Relaxed structures from a DFT study of Ni at the coincidence interface of Cu(111) with β-Si3N4(0001)

They can include metastable forms and reference structures, such as a clean host or a free molecule. Learned potentials proposed many of the starting structures, and made any amorphous part.

A slab (Cu59N32NiSi24), relaxed in r2SCAN with the first 23 atoms held:
116
Lattice="7.5849 0 0 -3.7924 6.5687 0 0 0 37.65" pbc="T T F"
N 2.398 0.211 15.464
N 6.218 1.977 15.464
Si 0.215 2.674 15.516
N 0.006 4.386 15.549
N 2.779 4.402 15.464
Si -1.581 5.061 15.516
Si 1.384 5.423 15.516
Si 2.376 1.151 16.909
Si 5.415 1.488 16.909
N 1.024 2.183 16.947
N 3.798 2.197 16.91
Si 3.604 3.951 16.909
N -2.411 4.607 16.947
N 1.406 6.37 16.947
Cu 0.073 2.856 18.585
Cu -1.353 5.094 18.585
Cu 1.298 5.21 18.585
Cu 3.698 0.677 18.944
Cu 5.165 2.87 18.944
Cu 2.532 3.043 18.944
Cu 1.276 0.68 18.962
Cu 6.373 0.77 18.962
Cu 3.747 5.14 18.962
N 0.006 4.386 6.497
N 2.367 0.26 6.712
N 6.192 1.925 6.712
N 2.838 4.405 6.712
Si -0.025 2.709 6.966
Si 1.473 5.197 6.967
Si -1.43 5.251 6.966
Si 2.404 1.184 8.116
Si 5.373 1.495 8.116
Si 3.619 3.911 8.116
N 3.799 2.196 8.156
N 1.031 2.269 8.218
N -2.34 4.557 8.218
N 1.327 6.332 8.218
N 2.35 0.248 9.64
N 6.21 1.916 9.64
N 0.006 4.386 9.645
N 2.835 4.426 9.64
Si 0.184 2.659 9.695
Si -1.579 5.095 9.695
Si 1.413 5.404 9.695
Si 2.412 1.17 11.1
Si 5.38 1.509 11.101
N 1.013 2.193 11.131
N 3.798 2.196 11.11
Si 3.603 3.91 11.101
N -2.397 4.611 11.132
N 1.402 6.355 11.132
N 2.387 0.226 12.563
N 6.211 1.96 12.563
Si 0.203 2.672 12.588
N 0.006 4.386 12.589
N 2.797 4.404 12.563
Si -1.577 5.072 12.588
Si 1.392 5.414 12.588
Si 2.409 1.169 14.017
Si 5.383 1.508 14.017
N 1.011 2.185 14.038
N 3.798 2.196 14.043
Si 3.603 3.913 14.017
N -2.403 4.617 14.038
N 1.41 6.357 14.038
Cu 0.003 4.386 20.654
Cu -1.217 2.215 20.942
Cu 1.264 2.21 20.925
Cu -2.513 4.383 20.927
Cu 2.493 4.415 20.94
Cu -1.268 6.527 20.939
Cu 1.257 6.567 20.928
Cu 0.004 0.008 20.982
Cu 3.795 2.196 20.957
Cu 0.001 1.476 23.008
Cu 2.519 1.458 22.987
Cu 5.064 1.47 22.988
Cu -1.253 3.668 22.962
Cu 1.242 3.668 22.955
Cu 3.781 3.667 22.987
Cu -2.528 5.843 23.007
Cu -0.004 5.83 22.959
Cu 2.518 5.849 23.004
Cu 3.789 0.734 25.037
Cu 2.512 2.93 25.035
Cu 5.049 2.935 25.037
Cu 1.249 5.118 25.047
Cu 1.251 0.74 25.066
Cu 6.315 0.737 25.06
Cu -0.006 2.935 25.052
Cu -1.268 5.115 25.052
Cu 3.788 5.123 25.059
Cu 2.518 0.008 27.105
Cu 5.048 0.005 27.109
Cu 7.568 0.01 27.142
Cu 1.248 2.207 27.114
Cu 3.776 2.199 27.091
Cu 6.308 2.205 27.099
Cu -0.013 4.391 27.125
Cu 2.513 4.397 27.1
Cu 5.047 4.392 27.108
Cu 2.487 1.456 29.135
Cu 5.053 1.455 29.125
Cu 3.768 3.679 29.124
Cu -0.025 1.506 29.182
Cu -1.264 3.671 29.184
Cu 1.242 3.689 29.19
Cu -2.52 5.831 29.178
Cu 0.002 5.832 29.188
Ni 2.495 5.839 29.154
Cu 1.225 0.73 31.128
Cu 6.267 0.695 31.105
Cu 3.755 0.778 31.122
Cu 2.536 2.892 31.12
Cu 4.991 2.9 31.109
Cu 3.729 5.109 31.104

A slab (Cu59N32NiSi24), relaxed in r2SCAN with the first 23 atoms held:
116
Lattice="7.5849 0 0 -3.7924 6.5687 0 0 0 37.65" pbc="T T F"
N 2.398 0.211 15.464
N 6.218 1.977 15.464
Si 0.215 2.674 15.516
N 0.006 4.386 15.549
N 2.779 4.402 15.464
Si -1.581 5.061 15.516
Si 1.384 5.423 15.516
Si 2.376 1.151 16.909
Si 5.415 1.488 16.909
N 1.024 2.183 16.947
N 3.798 2.197 16.91
Si 3.604 3.951 16.909
N -2.411 4.607 16.947
N 1.406 6.37 16.947
Cu 0.073 2.856 18.585
Cu -1.353 5.094 18.585
Cu 1.298 5.21 18.585
Cu 3.698 0.677 18.944
Cu 5.165 2.87 18.944
Cu 2.532 3.043 18.944
Cu 1.276 0.68 18.962
Cu 6.373 0.77 18.962
Cu 3.747 5.14 18.962
N 0.006 4.386 6.496
N 2.367 0.26 6.712
N 6.192 1.925 6.712
N 2.837 4.405 6.712
Si -0.025 2.709 6.966
Si 1.474 5.197 6.966
Si -1.43 5.251 6.967
Si 2.404 1.184 8.116
Si 5.373 1.495 8.116
Si 3.619 3.911 8.116
N 3.799 2.196 8.157
N 1.031 2.269 8.218
N -2.34 4.557 8.218
N 1.327 6.332 8.218
N 2.35 0.248 9.64
N 6.211 1.916 9.64
N 0.006 4.386 9.644
N 2.836 4.426 9.64
Si 0.184 2.659 9.695
Si -1.579 5.095 9.695
Si 1.413 5.404 9.695
Si 2.412 1.17 11.101
Si 5.381 1.509 11.101
N 1.014 2.193 11.131
N 3.799 2.196 11.111
Si 3.603 3.91 11.101
N -2.397 4.61 11.132
N 1.402 6.355 11.132
N 2.387 0.226 12.563
N 6.211 1.96 12.563
Si 0.203 2.672 12.588
N 0.006 4.386 12.589
N 2.797 4.404 12.563
Si -1.577 5.072 12.588
Si 1.392 5.414 12.588
Si 2.41 1.169 14.017
Si 5.383 1.508 14.017
N 1.011 2.185 14.038
N 3.798 2.196 14.043
Si 3.603 3.913 14.017
N -2.402 4.617 14.038
N 1.41 6.357 14.038
Cu 0.007 4.387 20.654
Cu -1.213 2.215 20.941
Cu 1.268 2.209 20.926
Cu -2.509 4.383 20.926
Cu 2.498 4.416 20.94
Cu -1.264 6.527 20.939
Cu 1.26 6.567 20.928
Cu 0.006 0.009 20.981
Cu 3.799 2.197 20.958
Cu 0.006 1.475 23.008
Cu 2.527 1.458 22.986
Cu 5.071 1.471 22.991
Cu -1.246 3.67 22.959
Cu 1.249 3.669 22.954
Cu 3.789 3.669 22.986
Cu -2.523 5.843 23.006
Cu 0.002 5.83 22.959
Cu 2.525 5.85 23.006
Cu 3.797 0.735 25.038
Cu 0.003 2.936 25.046
Cu 2.523 2.93 25.029
Cu 5.06 2.939 25.038
Cu -1.26 5.116 25.05
Cu 1.258 5.121 25.045
Cu 1.261 0.742 25.065
Cu 6.324 0.738 25.067
Cu 3.796 5.124 25.064
Cu 0 0.012 27.147
Cu 2.529 0.008 27.106
Cu 5.055 0.009 27.114
Cu -1.263 2.206 27.104
Cu 1.261 2.209 27.106
Cu 3.791 2.201 27.089
Cu -2.523 4.394 27.116
Cu -0.004 4.393 27.118
Cu 2.522 4.392 27.096
Cu 2.503 1.466 29.126
Cu 5.068 1.467 29.134
Ni 1.255 3.669 29.111
Cu 3.783 3.687 29.126
Cu 0.002 1.519 29.185
Cu -1.231 3.67 29.197
Cu -2.493 5.833 29.194
Cu 0.01 5.819 29.198
Cu 2.49 5.825 29.188
Cu 1.244 0.751 31.134
Cu 3.766 0.809 31.117
Cu 6.303 0.752 31.129
Cu 2.513 2.943 31.075
Cu 4.986 2.922 31.116
Cu 3.783 5.138 31.135

A slab (Cu59N32NiSi24), relaxed in r2SCAN with the first 23 atoms held:
116
Lattice="7.5849 0 0 -3.7924 6.5687 0 0 0 37.65" pbc="T T F"
N 2.398 0.211 15.464
N 6.218 1.977 15.464
Si 0.215 2.674 15.516
N 0.006 4.386 15.549
N 2.779 4.402 15.464
Si -1.581 5.061 15.516
Si 1.384 5.423 15.516
Si 2.376 1.151 16.909
Si 5.415 1.488 16.909
N 1.024 2.183 16.947
N 3.798 2.197 16.91
Si 3.604 3.951 16.909
N -2.411 4.607 16.947
N 1.406 6.37 16.947
Cu 0.073 2.856 18.585
Cu -1.353 5.094 18.585
Cu 1.298 5.21 18.585
Cu 3.698 0.677 18.944
Cu 5.165 2.87 18.944
Cu 2.532 3.043 18.944
Cu 1.276 0.68 18.962
Cu 6.373 0.77 18.962
Cu 3.747 5.14 18.962
N 0.006 4.386 6.497
N 2.367 0.26 6.713
N 6.192 1.925 6.713
N 2.837 4.404 6.712
Si -0.025 2.71 6.967
Si 1.474 5.197 6.967
Si -1.43 5.251 6.967
Si 2.404 1.184 8.116
Si 5.373 1.495 8.116
Si 3.619 3.911 8.116
N 3.799 2.197 8.158
N 1.031 2.269 8.219
N -2.34 4.557 8.219
N 1.327 6.332 8.218
N 2.35 0.248 9.641
N 6.21 1.916 9.641
N 0.006 4.386 9.645
N 2.835 4.425 9.641
Si 0.184 2.659 9.695
Si -1.579 5.095 9.695
Si 1.413 5.404 9.695
Si 2.412 1.17 11.101
Si 5.381 1.509 11.101
N 1.014 2.193 11.132
N 3.799 2.196 11.111
Si 3.603 3.91 11.101
N -2.397 4.61 11.132
N 1.402 6.355 11.132
N 2.387 0.226 12.563
N 6.211 1.96 12.563
Si 0.203 2.672 12.588
N 0.006 4.386 12.589
N 2.797 4.404 12.563
Si -1.577 5.072 12.588
Si 1.392 5.414 12.588
Si 2.41 1.169 14.017
Si 5.383 1.508 14.017
N 1.011 2.185 14.038
N 3.798 2.196 14.043
Si 3.603 3.913 14.017
N -2.402 4.617 14.038
N 1.41 6.357 14.038
Cu 0.006 4.387 20.653
Cu -1.213 2.214 20.941
Cu 1.268 2.209 20.926
Cu -2.509 4.383 20.927
Cu 2.496 4.415 20.939
Cu -1.265 6.527 20.94
Cu 1.26 6.566 20.928
Cu 0.006 0.007 20.982
Cu 3.798 2.197 20.958
Cu 0.007 1.475 23.006
Cu 2.526 1.458 22.987
Cu 5.07 1.47 22.988
Cu -1.246 3.668 22.96
Cu 1.249 3.668 22.955
Cu 3.787 3.668 22.987
Cu -2.522 5.841 23.008
Cu 0.002 5.829 22.96
Cu 2.525 5.847 23.005
Cu 3.795 0.735 25.037
Cu 0.004 2.935 25.05
Cu 2.522 2.928 25.034
Cu 5.058 2.937 25.036
Cu 1.259 5.116 25.049
Cu 1.261 0.74 25.063
Cu 6.324 0.735 25.058
Cu -1.258 5.113 25.055
Cu 3.796 5.122 25.062
Cu -0.004 0.011 27.136
Cu 2.524 0.008 27.108
Cu 5.051 0.008 27.102
Cu -1.267 2.205 27.092
Cu 1.26 2.203 27.114
Cu 3.787 2.201 27.095
Cu -2.528 4.394 27.117
Cu -0.001 4.388 27.132
Cu 2.524 4.391 27.103
Cu 2.51 1.458 29.146
Cu 5.069 1.462 29.124
Cu 3.79 3.68 29.145
Cu -0.011 1.513 29.178
Cu -1.252 3.671 29.187
Cu 1.251 3.667 29.196
Cu -2.508 5.839 29.194
Cu -0.006 5.83 29.188
Cu 2.486 5.831 29.179
Ni 6.327 0.73 31.062
Cu 1.234 0.764 31.137
Cu 3.815 0.772 31.123
Cu 2.586 2.897 31.133
Cu 5.04 2.891 31.122
Cu 3.765 5.132 31.138

A slab (Cu60N32NiSi24, net moment 0.1 μB), relaxed in r2SCAN with the first 23 atoms held:
117
Lattice="7.5849 0 0 -3.7924 6.5687 0 0 0 37.65" pbc="T T F"
N 2.398 0.211 15.464
N 6.218 1.977 15.464
Si 0.215 2.674 15.516
N 0.006 4.386 15.549
N 2.779 4.402 15.464
Si -1.581 5.061 15.516
Si 1.384 5.423 15.516
Si 2.376 1.151 16.909
Si 5.415 1.488 16.909
N 1.024 2.183 16.947
N 3.798 2.197 16.91
Si 3.604 3.951 16.909
N -2.411 4.607 16.947
N 1.406 6.37 16.947
Cu 0.073 2.856 18.585
Cu -1.353 5.094 18.585
Cu 1.298 5.21 18.585
Cu 3.698 0.677 18.944
Cu 5.165 2.87 18.944
Cu 2.532 3.043 18.944
Cu 1.276 0.68 18.962
Cu 6.373 0.77 18.962
Cu 3.747 5.14 18.962
Ni 4.589 3.371 6.097
N 0.049 4.36 6.487
N 2.313 0.131 6.708
N 6.033 2.111 6.673
N 2.937 4.357 6.683
Si -1.671 5.067 6.751
Si -0.038 2.716 6.912
Si 1.51 5.127 6.924
Si 2.347 1.07 8.073
Si 5.329 1.467 8.132
N 3.738 2.138 8.127
N 0.952 2.164 8.17
Si 3.642 3.884 8.218
N 1.43 6.292 8.169
N -2.368 4.557 8.309
N 2.371 0.233 9.644
N 6.183 1.905 9.621
N 0.014 4.364 9.631
Si 0.169 2.636 9.672
N 2.801 4.378 9.668
Si -1.568 5.086 9.703
Si 1.404 5.385 9.689
Si 2.407 1.162 11.094
Si 5.372 1.498 11.102
N 0.996 2.169 11.11
N 3.795 2.19 11.103
Si 3.61 3.903 11.127
N -2.396 4.607 11.147
N 1.403 6.345 11.117
N 2.392 0.225 12.561
N 6.208 1.952 12.555
Si 0.201 2.664 12.579
N 0.005 4.38 12.58
N 2.794 4.399 12.571
Si -1.577 5.072 12.596
Si 1.389 5.408 12.588
Si 2.409 1.168 14.019
Si 5.383 1.506 14.019
N 1.008 2.182 14.029
N 3.799 2.196 14.037
Si 3.604 3.912 14.026
N -2.402 4.615 14.04
N 1.409 6.355 14.031
Cu 0.005 4.387 20.653
Cu -1.215 2.215 20.941
Cu 1.266 2.21 20.926
Cu -2.511 4.383 20.926
Cu 2.494 4.416 20.94
Cu -1.266 6.528 20.94
Cu 1.258 6.567 20.927
Cu 0.004 0.008 20.981
Cu 3.797 2.197 20.958
Cu 0.002 1.477 23.006
Cu 2.522 1.46 22.987
Cu 5.067 1.471 22.989
Cu -1.251 3.67 22.96
Cu 1.245 3.669 22.956
Cu 3.783 3.669 22.988
Cu -2.527 5.843 23.007
Cu -0.002 5.832 22.959
Cu 2.52 5.85 23.005
Cu 3.792 0.737 25.037
Cu -0.002 2.937 25.05
Cu 2.516 2.931 25.035
Cu 5.053 2.938 25.036
Cu 1.253 5.12 25.049
Cu 1.254 0.742 25.061
Cu 6.319 0.737 25.062
Cu -1.266 5.117 25.051
Cu 3.79 5.125 25.061
Cu 2.519 0.012 27.103
Cu 5.047 0.011 27.11
Cu 7.575 0.013 27.141
Cu -1.272 2.205 27.1
Cu 1.253 2.206 27.111
Cu 3.782 2.203 27.096
Cu -2.535 4.395 27.112
Cu -0.01 4.392 27.124
Cu 2.517 4.394 27.1
Cu 2.497 1.465 29.137
Cu 5.06 1.467 29.137
Cu 3.777 3.685 29.137
Cu -0.016 1.512 29.185
Cu -1.263 3.674 29.186
Cu 1.235 3.676 29.188
Cu -2.512 5.839 29.184
Cu -0.015 5.836 29.186
Cu 2.483 5.835 29.186
Cu 1.248 0.745 31.134
Cu 6.308 0.742 31.135
Cu 3.779 0.787 31.123
Cu 2.553 2.912 31.123
Cu 5.005 2.912 31.122
Cu 3.781 5.127 31.135

A slab (Cu60N32NiSi24), relaxed in r2SCAN with the first 23 atoms held:
117
Lattice="7.5849 0 0 -3.7924 6.5687 0 0 0 37.65" pbc="T T F"
N 2.398 0.211 15.464
N 6.218 1.977 15.464
Si 0.215 2.674 15.516
N 0.006 4.386 15.549
N 2.779 4.402 15.464
Si -1.581 5.061 15.516
Si 1.384 5.423 15.516
Si 2.376 1.151 16.909
Si 5.415 1.488 16.909
N 1.024 2.183 16.947
N 3.798 2.197 16.91
Si 3.604 3.951 16.909
N -2.411 4.607 16.947
N 1.406 6.37 16.947
Cu 0.073 2.856 18.585
Cu -1.353 5.094 18.585
Cu 1.298 5.21 18.585
Cu 3.698 0.677 18.944
Cu 5.165 2.87 18.944
Cu 2.532 3.043 18.944
Cu 1.276 0.68 18.962
Cu 6.373 0.77 18.962
Cu 3.747 5.14 18.962
Ni 3.265 6.527 6.255
N 0.029 4.383 6.513
N 2.152 0.196 6.742
Si 0.236 2.587 6.727
N 6.385 1.698 6.767
N 2.968 4.692 6.771
Si 1.436 5.367 6.852
Si -1.381 5.197 7.028
N 3.801 2.199 8.041
Si 2.385 1.175 8.12
Si 5.381 1.483 8.137
Si 3.644 3.922 8.142
N 1.091 2.321 8.226
N -2.285 4.458 8.252
N 1.222 6.344 8.259
N 2.342 0.234 9.637
N 6.218 1.913 9.632
N 2.843 4.438 9.632
Si 0.2 2.662 9.662
N 0.011 4.379 9.685
Si -1.562 5.074 9.722
Si 1.397 5.401 9.697
Si 2.404 1.167 11.097
Si 5.387 1.504 11.097
N 1.009 2.188 11.123
N 3.798 2.192 11.076
Si 3.601 3.909 11.103
N -2.401 4.606 11.146
N 1.411 6.353 11.136
N 2.39 0.226 12.562
N 6.208 1.963 12.56
Si 0.204 2.671 12.581
N 0.006 4.386 12.596
N 2.794 4.396 12.562
Si -1.575 5.072 12.597
Si 1.392 5.413 12.591
Si 2.408 1.169 14.017
Si 5.384 1.508 14.016
N 1.008 2.183 14.034
N 3.799 2.195 14.036
Si 3.602 3.911 14.018
N -2.405 4.617 14.041
N 1.414 6.357 14.038
Cu 0.005 4.387 20.654
Cu -1.215 2.215 20.94
Cu 1.266 2.21 20.926
Cu -2.511 4.383 20.927
Cu 2.495 4.416 20.94
Cu -1.267 6.528 20.94
Cu 1.258 6.567 20.927
Cu 0.004 0.008 20.981
Cu 3.797 2.197 20.958
Cu 0.002 1.477 23.006
Cu 2.522 1.46 22.987
Cu 5.067 1.471 22.989
Cu -1.251 3.67 22.96
Cu 1.245 3.669 22.956
Cu 3.783 3.669 22.988
Cu -2.527 5.843 23.007
Cu -0.002 5.832 22.959
Cu 2.52 5.85 23.005
Cu 3.792 0.737 25.037
Cu -0.002 2.937 25.049
Cu 2.516 2.931 25.035
Cu 5.053 2.938 25.036
Cu 1.253 5.12 25.049
Cu 1.254 0.742 25.061
Cu 6.319 0.737 25.062
Cu -1.266 5.116 25.051
Cu 3.79 5.125 25.061
Cu 2.519 0.012 27.103
Cu 5.047 0.011 27.11
Cu 7.575 0.013 27.141
Cu -1.272 2.205 27.1
Cu 1.253 2.206 27.111
Cu 3.782 2.203 27.096
Cu -2.535 4.395 27.112
Cu -0.01 4.392 27.124
Cu 2.517 4.394 27.1
Cu 2.497 1.465 29.137
Cu 5.06 1.466 29.137
Cu 3.777 3.685 29.137
Cu -0.016 1.512 29.185
Cu -1.263 3.674 29.186
Cu 1.235 3.676 29.188
Cu -2.512 5.839 29.184
Cu -0.015 5.836 29.186
Cu 2.483 5.835 29.186
Cu 1.248 0.745 31.133
Cu 6.308 0.742 31.135
Cu 3.779 0.787 31.123
Cu 2.553 2.912 31.123
Cu 5.005 2.912 31.122
Cu 3.781 5.127 31.135
